Relaxed structures: amorphous Zr81Al13Sc6 oxynitride with 20% N

A learned potential made each cell by melting and quenching, and DFT then relaxed it at 0 K.

A cell of the glass, with its volume free (Al5N13O51Sc2Zr30), relaxed in r2SCAN+rVV10:
101
Lattice="10.7787 0 0 0 10.7787 0 0 0 10.7787" pbc="T T T"
O 0.97 0.36 0.031
Zr 7.113 9.403 0.34
N 1.627 3.107 0.413
O 8.601 5.421 0.433
Zr 9.706 7.329 0.468
N 8.991 0.113 0.625
Zr 4.703 6.747 0.561
Al 6.979 4.72 0.671
O 7.147 2.93 0.9
O 0.587 5.969 0.866
N 2.773 7.583 1.011
O 3.551 10.35 1
O 4.439 2.302 1.222
Zr 1.698 9.453 1.159
Zr 10.72 1.607 1.382
O 6.009 0.193 1.615
N 8.325 8.36 1.575
O 9.939 3.537 1.699
O 5.652 8.295 1.665
O 3.529 5.273 1.766
N 6.147 5.684 1.992
Zr 2.843 3.3 2.056
O 0.139 8.114 2.232
Sc 6.085 2.192 2.55
O 0.642 10.658 2.463
Zr 1.851 6.565 2.66
Zr 9.511 9.717 2.744
Zr 4.633 9.759 2.774
Sc 7.253 7.222 2.944
O 9.299 1.033 3.06
Al 9.139 4.302 3.06
O 1.597 2.006 3.17
O 2.659 9.164 3.26
O 9.03 6.032 3.392
O 1.805 4.586 3.504
Zr 4.906 5.3 3.585
N 4.605 3.267 3.734
O 7.626 3.517 3.726
O 3.958 0.553 3.847
O 3.516 6.77 4.084
O 8.352 8.585 4.118
Zr 1.933 0.085 4.175
O 10.077 3.507 4.313
O 6.515 1.147 4.433
O 5.743 9.104 4.474
O 0.954 6.945 4.634
O 10.656 9.522 4.587
Zr 8.624 1.885 4.743
N 6.382 6.226 4.805
Zr 1.153 3.226 4.876
Zr 9.778 7.384 4.88
Zr 4.783 2.013 5.362
Al 6.641 10.326 5.568
Al 5.825 7.719 5.667
Zr 2.505 7.877 5.701
O 8.332 0.073 5.755
O 10.738 1.423 5.763
O 2.745 1.821 5.847
Zr 7.522 4.816 5.928
N 2.15 9.876 5.981
O 8.603 3.034 6.437
O 5.829 3.449 6.422
N 9.181 6.015 6.376
Zr 10.202 10.248 6.419
O 5.294 0.136 6.649
O 0.8 3.922 6.689
N 4.402 7.713 6.837
O 6.852 8.734 6.811
O 9.621 8.404 6.874
Zr 2.458 0.41 7.508
Zr 0.165 5.664 7.514
N 1.84 6.951 7.461
O 6.909 5.653 7.722
Zr 10.085 2.443 7.753
Al 3.572 6.382 7.838
O 3.77 4.644 7.988
Zr 8.387 7.263 8.095
Zr 5.233 9.239 8.113
O 0.709 10.337 8.055
O 9.193 0.655 8.315
O 1.414 2.029 8.344
Zr 5.729 4.003 8.47
O 9.832 4.163 8.594
O 7.302 2.905 8.879
O 3.725 10.408 8.927
O 4.331 2.39 9.244
N 10.001 6.576 9.184
Zr 2.508 3.351 9.3
O 1.358 5.008 9.319
O 3.705 6.861 9.507
O 8.588 8.736 9.694
Zr 10.252 10.234 9.741
O 6.397 0.233 9.781
O 5.934 8.284 9.772
Zr 1.68 6.974 9.969
Zr 7.945 1.652 10.248
O 9.896 2.339 10.21
O 5.735 5.096 10.231
N 0.529 8.586 10.432
Zr 4.613 0.826 10.628
Zr 10.415 4.389 10.568

A cell of the glass, with its volume free (Al5N13O51Sc2Zr30), relaxed in r2SCAN+rVV10:
101
Lattice="10.7738 0 0 0 10.7738 0 0 0 10.7738" pbc="T T T"
N 5.688 6.55 0.059
Al 5.721 2.856 0.277
Al 1.537 10.2 0.289
Zr 2.412 2.381 0.511
Zr 7.355 5.46 0.622
O 9.229 4.337 0.75
O 10.555 9.592 0.787
O 8.822 1.599 1.049
Zr 4.391 8.023 1.01
O 2.507 9.012 1.155
O 8.742 6.985 1.256
O 0.572 6.7 1.377
O 1.403 0.785 1.543
O 7.814 10.005 1.71
O 6.581 3.234 1.787
O 1.219 3.752 1.829
Zr 10.4 5.118 2.178
O 3.494 2.225 2.465
Al 8.173 2.252 2.642
Zr 1.686 7.836 2.606
O 5.976 8.115 2.576
O 4.319 10.422 2.621
O 6.991 5.717 2.679
N 3.539 7.115 2.68
Zr 9.844 10.42 2.674
Sc 8.002 7.64 2.968
O 4.116 4.62 3.054
Zr 6.194 10.176 3.108
Zr 2.528 0.347 3.366
O 8.872 3.746 3.383
Zr 5.353 2.979 3.542
Zr 2.352 3.702 3.533
N 0.862 9.654 3.514
O 9.606 1.401 3.583
N 6.855 1.38 3.692
Zr 5.18 6.341 3.66
O 9.568 6.353 3.665
N 8.789 9.257 3.989
O 0.605 4.658 4.117
O 1.556 1.98 4.266
Sc 10.374 2.873 4.725
Zr 7.86 5.061 4.676
O 1.43 7.059 4.688
N 5.903 4.455 4.92
O 7.156 7.036 4.857
O 4.633 1.784 5.099
O 2.866 9.84 5.063
Al 10.633 6.141 5.156
N 5.988 9.761 5.199
Zr 0.852 9.071 5.541
O 2.92 4.106 5.632
O 4.519 6.779 5.674
Zr 6.609 0.953 5.791
O 9.485 4.901 5.821
Zr 8.016 8.752 5.835
O 9.983 7.671 6.044
Zr 2.519 6.01 6.216
Zr 4.318 9.123 6.325
O 8.06 2.377 6.395
O 0.006 2.539 6.617
Al 5.652 5.521 6.648
O 8.087 10.583 6.743
Zr 3.973 2.639 6.836
N 0.271 10.502 6.822
O 7.382 5.134 7.033
N 0.661 5.75 6.997
O 2.469 8.057 7.068
O 3.559 0.061 7.42
Zr 9.54 1.084 7.429
O 5.736 1.59 7.641
O 7.888 7.694 7.559
N 5.065 4.097 7.737
Zr 9.227 6.059 7.738
O 2.311 2.371 7.891
Zr 0.821 3.869 7.971
O 5.499 9.323 7.989
Zr 7.121 3.304 8.052
O 5.36 6.611 8.113
Zr 1.677 0.341 8.249
O 2.702 5.405 8.322
N 9.511 4.056 8.609
Zr 1.787 7.35 8.88
O 10.74 1.161 9.148
O 8.268 1.663 9.124
O 10.618 6.966 9.225
Zr 6.557 7.871 9.194
Zr 4.729 0.078 9.293
O 1.372 9.301 9.431
Zr 4.473 5.324 9.505
O 8.137 6.468 9.682
O 8.233 9.232 9.789
O 6.625 4.006 10.007
N 2.843 0.618 10.134
O 1.012 3.355 10.053
Zr 9.778 2.83 10.221
O 3.227 7.016 10.221
O 5.483 9.298 10.495
N 5.925 1.156 10.565
Zr 9.644 8.011 10.608
Zr 7.694 0.235 10.698
O 4.089 3.539 10.74

A cell of the glass, with its volume free (Al5N13O53Sc2Zr31), relaxed in r2SCAN+rVV10:
104
Lattice="11.0762 0 0 0 11.0762 0 0 0 11.0762" pbc="T T T"
Al 7.38 1.183 0.137
O 1.154 4.214 0.134
O 5.257 6.033 0.17
Sc 0.579 6.202 0.216
Zr 6.24 3.943 0.287
O 2.281 7.411 0.255
Zr 7.561 9.294 0.438
O 4.115 3.629 0.525
O 9.584 5.466 0.54
O 5.524 8.569 0.622
O 1.195 10.216 0.582
O 11.066 1.896 0.741
O 9.421 9.901 0.832
O 7.403 2.582 1.361
N 6.791 10.945 1.446
O 7.864 7.403 1.633
Zr 4.65 10.562 1.619
Zr 10.524 0.171 1.662
Zr 1.643 8.649 1.884
Zr 5.897 6.939 1.982
Zr 0.65 3.332 2.058
N 0.137 7.029 2.054
O 3.616 8.802 2.246
N 6.207 4.805 2.302
Zr 4.134 4.384 2.519
Zr 9.358 6.144 2.477
O 5.104 1.349 2.866
O 9.262 1.1 2.969
Zr 7.205 1.243 2.951
O 0.411 10.074 3.025
O 4.101 6.336 3.075
N 2.138 4.227 3.174
N 10.343 4.332 3.157
O 3.042 11.056 3.158
O 0.617 1.709 3.345
O 5.915 8.293 3.643
Zr 1.041 5.954 3.911
Al 1.608 0.423 4.11
N 1.742 7.951 4.058
O 4.565 3.683 4.347
O 7.822 5.957 4.348
Zr 3.827 8.073 4.252
O 8.873 8.745 4.342
O 7.683 2.717 4.458
Sc 6.572 4.341 4.473
Zr 9.857 2.619 4.555
Zr 10.961 8.852 4.624
Al 7.139 9.164 4.587
N 6.681 10.94 4.576
Zr 4.513 0.628 4.673
O 10.37 6.735 4.703
O 2.695 1.436 5.224
Zr 2.523 3.476 5.167
O 4.036 9.809 5.365
O 0.745 10.616 5.423
O 9.387 1.053 5.739
N 1.568 5.267 5.733
O 0.494 2.903 5.762
Zr 8.664 6.982 5.822
O 5.424 1.807 6.156
O 9.281 4.067 6.236
O 3.945 7.308 6.17
O 7.196 8.347 6.229
Zr 7.334 0.725 6.321
O 6.357 4.316 6.702
O 10.592 8.683 6.686
O 3.608 4.209 6.772
Zr 10.597 11.015 7.048
Al 4.997 3.226 7.099
Zr 0.076 4.418 7.113
Zr 2.779 6.104 7.322
Zr 4.113 9.225 7.377
N 5.858 10.558 7.499
N 8.684 10.541 7.598
O 8.597 6.251 7.733
O 0.734 6.267 7.789
Zr 7.984 4.041 7.857
O 7.607 2.053 8.012
Zr 7.204 9.224 8.265
O 3.376 10.887 8.312
O 10.353 1.493 8.386
Zr 0.566 8.183 8.433
O 1.291 3.665 8.533
N 2.624 8.069 8.488
O 4.388 2.617 8.668
O 0.622 10.23 8.689
O 5.289 8.187 8.766
Al 8.603 0.792 8.952
O 9.853 4.29 8.97
Zr 5.214 0.644 9.212
O 3.445 5.508 9.264
Zr 2.953 3.557 9.829
O 7.322 4.749 9.753
Zr 10.877 2.688 9.927
Zr 8.818 6.245 9.868
O 10.625 7.29 9.941
O 7.867 7.986 9.868
N 7.219 10.774 9.875
O 1.81 1.791 10.045
Zr 2.151 10.937 9.985
Zr 4.09 7.339 10.209
O 6.107 2.112 10.406
O 8.974 1.63 10.466
N 4.069 11.006 10.852

A cell of the glass, with its volume free (Al4N13O51Sc3Zr30), relaxed in r2SCAN+rVV10:
101
Lattice="10.6424 0 0 0 10.6424 0 0 0 10.6424" pbc="T T T"
O 0.349 8.551 0.215
N 6.074 0.229 0.3
Zr 1.972 2.215 0.263
O 3.299 3.787 0.398
Zr 9.93 4.129 0.582
N 8.651 1.3 0.721
Zr 6.874 2.439 0.741
O 6.089 5.024 0.671
O 5.011 7.951 0.684
Zr 4.334 9.972 0.9
Zr 6.627 6.807 1.225
O 2.817 0.616 1.257
Sc 7.851 10.095 1.254
Zr 1.035 6.827 1.375
O 8.552 7.945 1.374
Zr 1.051 10.014 1.529
O 2.518 8.563 1.841
O 0.343 2.372 1.929
O 8.366 3.512 2.022
O 5.452 2.871 2.249
Zr 3.928 4.346 2.278
N 10.631 5.359 2.439
O 9.853 10.274 2.496
O 2.556 6.069 2.729
Zr 9.301 1.617 2.794
O 7.258 1.272 2.944
O 2.661 3.056 2.914
O 7.599 6.155 2.95
O 5.084 6.423 2.977
O 4.504 9.662 2.983
O 7.172 9.146 3.147
N 0.379 8.069 3.187
Zr 3.561 7.751 3.448
Zr 8.764 7.896 3.426
O 1.761 0.454 3.536
Zr 9.061 4.755 3.462
Al 3.427 0.014 3.979
Zr 6.026 2.311 4.19
Zr 1.248 2.557 4.3
O 4.707 4.101 4.335
O 9.851 3.207 4.436
Zr 6.177 5.667 4.54
Zr 0.873 6.392 4.544
Zr 0.496 9.63 4.585
O 10.261 0.887 4.838
O 7.319 3.976 4.774
O 2.69 9.243 4.795
O 4.59 0.979 4.855
O 1.604 4.529 4.992
N 9.466 6.147 5.056
O 9.071 9.234 5.071
Zr 6.61 9.642 5.106
O 7.126 7.445 5.163
O 2.898 6.82 5.309
O 7.215 1.025 5.549
O 5 8.696 5.829
N 0.627 8.053 6.006
N 2.226 2.333 6.102
Zr 3.398 4.518 6.079
O 5.132 5.849 6.221
Al 2.481 8.323 6.385
Zr 9.031 0.725 6.548
Zr 8.901 4.238 6.494
Zr 9.214 7.708 6.645
N 9.782 2.519 7.12
N 7.54 9.143 7.109
Zr 3.501 1.143 7.248
O 4.694 3.093 7.161
Zr 6.081 7.442 7.159
O 2.407 9.999 7.273
O 7.251 3.74 7.528
O 10.446 5.048 7.54
O 7.837 6.208 7.479
O 5.423 0.712 7.843
Zr 1.049 3.124 7.81
N 2.443 4.755 7.9
Al 6.275 2.3 7.951
O 10.313 10.584 7.967
O 2.357 7.637 8.114
O 7.798 1.214 8.392
O 10.217 7.853 8.554
O 5.334 8.586 8.646
Zr 0.965 6.13 8.804
N 2.719 2.034 8.92
O 5.094 5.901 8.858
Zr 1.113 9.502 8.879
Zr 6.755 10.093 8.897
Sc 3.964 3.864 9.102
Zr 6.994 5.024 9.214
Sc 9.587 1.351 9.562
O 5.839 3.027 9.567
Zr 3.863 7.471 9.63
N 0.349 3.049 9.849
O 7.635 6.796 10.044
O 3.042 9.358 9.99
O 8.392 9.437 9.988
O 8.251 3.738 10.139
Al 9.259 7.769 10.257
O 0.724 0.361 10.36
O 2.387 6.358 10.446
N 10.334 6.026 10.474

A cell of the glass, with its volume free (Al5N13O51Sc2Zr30), relaxed in r2SCAN+rVV10:
101
Lattice="10.7743 0 0 0 10.7743 0 0 0 10.7743" pbc="T T T"
Zr 7.874 10.496 0.15
Zr 7.376 3.261 0.312
O 0.411 2.217 0.386
O 6.539 5.146 0.495
Zr 4.382 6.012 0.525
Al 6.355 8.251 0.51
O 9.968 6.137 0.579
Zr 4.662 0.365 0.721
O 5.752 2.13 0.836
Zr 2.052 8.461 0.943
O 2.949 1.508 1.048
Zr 10.703 4.216 1.093
O 8.319 1.417 1.494
Zr 10.394 0.754 1.632
O 3.964 4.492 1.636
Al 9.926 7.647 1.579
N 3.547 9.676 1.72
N 6.424 9.756 1.677
O 5.839 7.111 1.793
O 8.733 4.133 1.923
O 3.204 7.095 2.025
O 9.308 9.316 2.063
O 1.099 10.293 2.117
Zr 7.263 5.578 2.455
O 0.708 7.753 2.483
Zr 4.661 2.949 2.706
O 1.003 4.91 2.703
O 4.735 0.956 2.9
O 10.602 2.681 2.86
O 8.887 6.831 2.891
Zr 4.694 8.592 3.042
N 6.646 3.669 3.124
Zr 2.737 0.425 3.19
Zr 8.486 2.457 3.364
O 2.615 2.497 3.506
Zr 7.672 9.955 3.514
O 9.573 0.443 3.583
Zr 2.093 6.426 3.723
Al 1.165 3.464 3.91
Zr 0.006 9.327 3.871
O 3.974 7.084 4.44
O 3.721 9.868 4.388
O 7.272 0.91 4.496
N 6.968 6.128 4.606
N 6.151 8.991 4.588
Al 8.662 6.956 4.693
O 1.262 10.634 4.666
O 4.673 3.392 4.768
O 2.079 4.798 4.939
O 1.091 7.739 4.924
N 9.055 8.752 4.98
O 8.521 3.213 5.198
Zr 6.463 4.205 5.255
O 1.068 2.607 5.625
O 9.725 6.094 5.843
Zr 5.497 7.317 5.792
Zr 5.054 10.664 5.773
Zr 3.091 3.216 6.036
N 3.352 1.17 6.237
Sc 8.261 1.448 6.374
Zr 1.327 0.761 6.531
O 9.94 0.231 6.6
O 5.073 5.294 6.58
Al 9.058 9.474 6.704
O 6.161 1.612 6.812
Zr 0.583 7.344 6.876
O 7.333 4.254 7.075
N 4.774 9.158 7.194
Zr 9.335 4.684 7.312
O 7.545 10.187 7.274
O 2.578 6.909 7.51
O 6.654 7.197 7.508
O 1.654 9.337 7.468
O 9.475 2.684 7.578
N 9.958 8.472 7.988
O 2.709 3.568 8.066
N 0.182 5.785 8.268
Zr 6.17 5.335 8.361
Zr 3.332 8.493 8.531
Sc 6.511 8.92 8.478
N 1.026 1.143 8.712
Zr 5.887 1.6 8.771
O 8.259 5.663 8.813
Zr 2.188 5.357 8.899
Zr 0.457 9.836 9.21
O 6.269 3.466 9.292
Zr 9.905 1.923 9.411
O 4.351 5.354 9.376
O 4.053 1.324 9.517
Zr 9.439 7.082 9.547
O 7.807 1.494 9.65
O 6.028 10.524 9.841
Zr 2.297 2.247 9.984
O 5.111 7.983 10.012
O 2.382 9.63 9.982
O 9.289 3.639 10.275
O 2.63 6.996 10.266
N 7.885 8.4 10.274
N 9.866 0.067 10.44
O 1.643 4.244 10.507
O 0.108 8.362 10.73

A cell of the glass, with its volume free (Al5N13O53Sc2Zr31), relaxed in r2SCAN+rVV10:
104
Lattice="10.8999 0 0 0 10.8999 0 0 0 10.8999" pbc="T T T"
N 2.01 1.41 0.127
O 8.512 4.389 0.118
O 0.114 5.968 0.057
O 6.38 8.988 0.148
O 3.769 4.455 0.213
O 8.281 1.354 0.47
Zr 1.724 10.098 0.524
O 5.449 1.342 0.779
Zr 7.119 2.952 0.786
O 10.461 0.158 0.964
O 5.594 6.071 0.972
O 0.338 3.259 1.229
Zr 10.003 4.952 1.49
O 2.326 5.742 1.845
Zr 5.837 7.93 1.824
O 9.336 6.839 1.882
O 0.668 8.872 1.888
Zr 9.479 8.956 1.868
Al 9.297 1.164 2.008
Zr 4.351 4.985 2.205
Zr 1.593 1.835 2.322
N 3.531 2.667 2.258
O 8.604 2.849 2.436
O 6.158 3.778 2.432
N 2.418 10.815 2.467
O 8.473 10.599 2.579
Zr 4.609 0.741 2.665
O 5.324 9.759 2.69
N 7.536 8.195 2.768
O 10.619 1.195 3.223
O 4.601 7.006 3.241
N 10.468 5.128 3.57
O 6.5 1.195 3.652
Zr 1.573 5.616 3.799
Zr 1.307 9.406 3.835
Zr 8.775 6.79 3.943
O 10.09 8.726 3.958
Zr 7.076 9.932 3.997
Zr 7.374 3.062 4.082
O 3.499 4.847 4.114
O 1.57 2.483 4.393
N 1.852 7.478 4.539
O 4.122 1.085 4.581
N 7.833 5.094 4.759
Zr 3.581 2.96 4.881
Zr 4.022 7.891 5.04
O 3.007 9.706 4.999
Zr 10.813 1.533 5.151
O 7.778 8.17 5.231
O 9.154 2.689 5.298
O 5.624 3.627 5.493
N 5.518 9.496 5.55
O 8.43 10.719 5.509
O 0.39 10.486 5.568
Zr 9.99 4.758 5.736
Al 6.413 5.222 5.929
N 9.991 6.788 5.886
N 1.277 4.9 6.017
Zr 9.618 8.899 6.044
O 5.641 6.794 6.114
Zr 4.121 0.005 6.323
Al 6.484 8.316 6.553
Zr 1.21 6.958 6.675
O 5.83 1.103 6.818
N 3.363 2.382 6.813
O 3.194 7.62 6.958
O 0.465 2.202 7.143
Zr 7.578 0.271 7.309
O 7.943 8.908 7.519
Zr 2.088 3.75 7.618
O 6.768 4.664 7.567
N 0.197 8.632 7.555
Sc 0.821 10.634 7.727
Zr 5.482 2.926 7.795
O 9.613 4.197 7.791
O 2.779 10.311 7.789
O 9.665 0.397 7.863
O 7.87 2.176 7.995
Al 9.691 2.38 7.967
O 4.041 4.329 8.369
N 5.433 9.173 8.442
O 1.259 6.319 8.619
Zr 3.492 8.533 8.806
Zr 8.178 5.024 9.054
O 9.112 6.826 9.069
O 4.746 1.52 9.235
O 6.706 6.519 9.383
O 7.52 10.648 9.38
Zr 10.872 7.867 9.488
Zr 7.523 8.317 9.474
O 10.246 2.138 9.651
O 1.699 3.823 9.676
O 0.45 10.173 9.664
Sc 5.133 5.407 9.839
O 3.745 6.795 9.802
O 6.284 3.651 9.928
Zr 5.477 10.622 10.03
Zr 9.446 0.224 10.057
Al 0.739 2.64 10.532
O 1.76 8.108 10.469
Zr 2.091 5.828 10.621
O 9.236 8.948 10.603
O 3.665 9.903 10.567
Zr 3.75 2.434 10.88
